Relaxed surfaces of Hf3As (C2/c)

Miller indices refer to the conventional cell with roughly a = 15.4 Å, b = 5.4 Å, c = 15.3 Å, beta = 90.3°. A slab's termination, or an adsorbate's site, needn't be the most stable one. Unless it was free, the lattice is the bulk crystal's, which may come from another functional.

A (001) slab (8 As and 24 Hf atoms), relaxed in RPBE:
32
Lattice="5.4568 0 0 -2.7284 7.797 0 0 0 28.9374" pbc="T T F"
Hf -1.23 3.649 7.742
As 0.18 5.973 7.763
Hf 2.875 6.444 7.875
Hf 2.699 0.922 8.156
As -0.005 1.336 8.406
Hf 1.636 3.794 9.114
Hf 1.327 7.03 10.344
Hf -1.284 5.346 10.43
Hf 3.965 2.387 10.719
Hf 1.321 0.761 10.846
Hf 1.147 4.051 12.059
As 2.822 6.464 12.59
As 2.497 1.886 13.171
Hf 0.077 6.872 13.176
Hf -0.203 1.275 13.557
Hf 4.004 4.129 13.681
Hf 1.276 3.624 15.256
Hf 2.526 6.478 15.38
Hf 2.806 0.88 15.761
As -0.231 5.867 15.766
As 0.093 1.289 16.347
Hf 3.875 3.702 16.878
Hf -1.407 6.992 18.092
Hf 1.236 5.366 18.219
Hf 1.445 2.406 18.507
Hf 4.055 0.722 18.594
Hf -1.092 3.958 19.824
As 2.723 6.416 20.532
Hf -0.029 6.83 20.782
Hf 0.146 1.309 21.062
As 2.909 1.78 21.174
Hf 1.498 4.103 21.195

A (001) slab with O added as an adsorbate (8 As, 24 Hf and 1 O atoms), relaxed in RPBE with the first 22 atoms held:
33
Lattice="5.4568 0 0 -2.7284 7.797 0 0 0 28.9374" pbc="T T F"
Hf -1.23 3.649 6.492
As 0.18 5.973 6.513
Hf 2.875 6.444 6.625
Hf 2.699 0.922 6.906
As -0.005 1.336 7.156
Hf 1.636 3.794 7.864
Hf 1.327 7.03 9.094
Hf -1.284 5.346 9.18
Hf 3.965 2.387 9.469
Hf 1.321 0.761 9.596
Hf 1.147 4.051 10.809
As 2.822 6.464 11.34
As 2.497 1.886 11.921
Hf 0.077 6.872 11.926
Hf -0.203 1.275 12.307
Hf 4.004 4.129 12.431
Hf 1.276 3.624 14.006
Hf 2.526 6.478 14.13
Hf 2.806 0.88 14.511
As -0.231 5.867 14.516
As 0.093 1.289 15.097
Hf 3.875 3.702 15.628
Hf -1.393 6.994 16.844
Hf 1.239 5.371 16.942
Hf 4.043 0.743 17.337
Hf 1.455 2.421 17.252
Hf -1.109 3.966 18.616
As 2.69 6.38 19.182
Hf 0.007 6.83 19.623
Hf 0.228 1.234 19.769
As 2.979 1.779 19.999
Hf 1.488 4.084 20.029
O -0.188 5.036 20.578

A (001) slab with O added as an adsorbate (8 As, 24 Hf and 1 O atoms), relaxed in RPBE with the first 22 atoms held:
33
Lattice="5.4568 0 0 -2.7284 7.797 0 0 0 28.9374" pbc="T T F"
Hf -1.23 3.649 6.492
As 0.18 5.973 6.513
Hf 2.875 6.444 6.625
Hf 2.699 0.922 6.906
As -0.005 1.336 7.156
Hf 1.636 3.794 7.864
Hf 1.327 7.03 9.094
Hf -1.284 5.346 9.18
Hf 3.965 2.387 9.469
Hf 1.321 0.761 9.596
Hf 1.147 4.051 10.809
As 2.822 6.464 11.34
As 2.497 1.886 11.921
Hf 0.077 6.872 11.926
Hf -0.203 1.275 12.307
Hf 4.004 4.129 12.431
Hf 1.276 3.624 14.006
Hf 2.526 6.478 14.13
Hf 2.806 0.88 14.511
As -0.231 5.867 14.516
As 0.093 1.289 15.097
Hf 3.875 3.702 15.628
Hf -1.383 6.995 16.848
Hf 1.22 5.359 16.995
Hf 1.479 2.405 17.237
Hf 4.057 0.741 17.357
Hf -1.132 3.876 18.526
As 2.76 6.396 19.171
Hf 0.176 1.305 19.809
Hf 0.007 6.832 19.76
As 2.918 1.821 19.941
Hf 1.42 4.17 20.149
O 0.333 5.474 21.169

A (001) slab with H added as an adsorbate (8 As, 1 H and 24 Hf atoms), relaxed in RPBE with the first 22 atoms held:
33
Lattice="5.4568 0 0 -2.7284 7.797 0 0 0 28.9374" pbc="T T F"
Hf -1.23 3.649 6.492
As 0.18 5.973 6.513
Hf 2.875 6.444 6.625
Hf 2.699 0.922 6.906
As -0.005 1.336 7.156
Hf 1.636 3.794 7.864
Hf 1.327 7.03 9.094
Hf -1.284 5.346 9.18
Hf 3.965 2.387 9.469
Hf 1.321 0.761 9.596
Hf 1.147 4.051 10.809
As 2.822 6.464 11.34
As 2.497 1.886 11.921
Hf 0.077 6.872 11.926
Hf -0.203 1.275 12.307
Hf 4.004 4.129 12.431
Hf 1.276 3.624 14.006
Hf 2.526 6.478 14.13
Hf 2.806 0.88 14.511
As -0.231 5.867 14.516
As 0.093 1.289 15.097
Hf 3.875 3.702 15.628
Hf -1.402 6.998 16.838
Hf 1.23 5.362 16.994
Hf 4.051 0.723 17.347
Hf 1.448 2.409 17.254
Hf -1.127 3.925 18.552
As 2.758 6.408 19.208
Hf -0.004 6.805 19.657
Hf 0.14 1.303 19.808
As 2.89 1.786 19.906
Hf 1.458 4.14 20.005
H 0.614 5.588 21.109

A (001) slab with H added as an adsorbate (8 As, 1 H and 24 Hf atoms), relaxed in RPBE with the first 22 atoms held:
33
Lattice="5.4568 0 0 -2.7284 7.797 0 0 0 28.9374" pbc="T T F"
Hf -1.23 3.649 6.492
As 0.18 5.973 6.513
Hf 2.875 6.444 6.625
Hf 2.699 0.922 6.906
As -0.005 1.336 7.156
Hf 1.636 3.794 7.864
Hf 1.327 7.03 9.094
Hf -1.284 5.346 9.18
Hf 3.965 2.387 9.469
Hf 1.321 0.761 9.596
Hf 1.147 4.051 10.809
As 2.822 6.464 11.34
As 2.497 1.886 11.921
Hf 0.077 6.872 11.926
Hf -0.203 1.275 12.307
Hf 4.004 4.129 12.431
Hf 1.276 3.624 14.006
Hf 2.526 6.478 14.13
Hf 2.806 0.88 14.511
As -0.231 5.867 14.516
As 0.093 1.289 15.097
Hf 3.875 3.702 15.628
Hf -1.406 6.994 16.846
Hf 1.232 5.367 16.949
Hf 4.062 0.736 17.349
Hf 1.444 2.4 17.265
Hf -1.096 3.968 18.615
As 2.686 6.417 19.23
Hf -0.049 6.863 19.558
Hf 0.18 1.286 19.823
Hf 1.503 4.075 19.909
As 2.937 1.787 19.993
H -0.239 4.982 20.371

A (001) slab with N added as an adsorbate (8 As, 24 Hf and 1 N atoms), relaxed in RPBE with the first 22 atoms held:
33
Lattice="5.4568 0 0 -2.7284 7.797 0 0 0 28.9374" pbc="T T F"
Hf -1.23 3.649 6.492
As 0.18 5.973 6.513
Hf 2.875 6.444 6.625
Hf 2.699 0.922 6.906
As -0.005 1.336 7.156
Hf 1.636 3.794 7.864
Hf 1.327 7.03 9.094
Hf -1.284 5.346 9.18
Hf 3.965 2.387 9.469
Hf 1.321 0.761 9.596
Hf 1.147 4.051 10.809
As 2.822 6.464 11.34
As 2.497 1.886 11.921
Hf 0.077 6.872 11.926
Hf -0.203 1.275 12.307
Hf 4.004 4.129 12.431
Hf 1.276 3.624 14.006
Hf 2.526 6.478 14.13
Hf 2.806 0.88 14.511
As -0.231 5.867 14.516
As 0.093 1.289 15.097
Hf 3.875 3.702 15.628
Hf -1.403 6.98 16.831
Hf 1.267 5.361 16.89
Hf 4.042 0.724 17.344
Hf 1.431 2.426 17.294
Hf -1.116 3.99 18.643
As 2.619 6.452 19.144
Hf -0.074 6.832 19.628
Hf 0.191 1.256 19.812
As 2.942 1.753 20.04
Hf 1.544 4.125 20.052
N -0.242 4.918 20.371
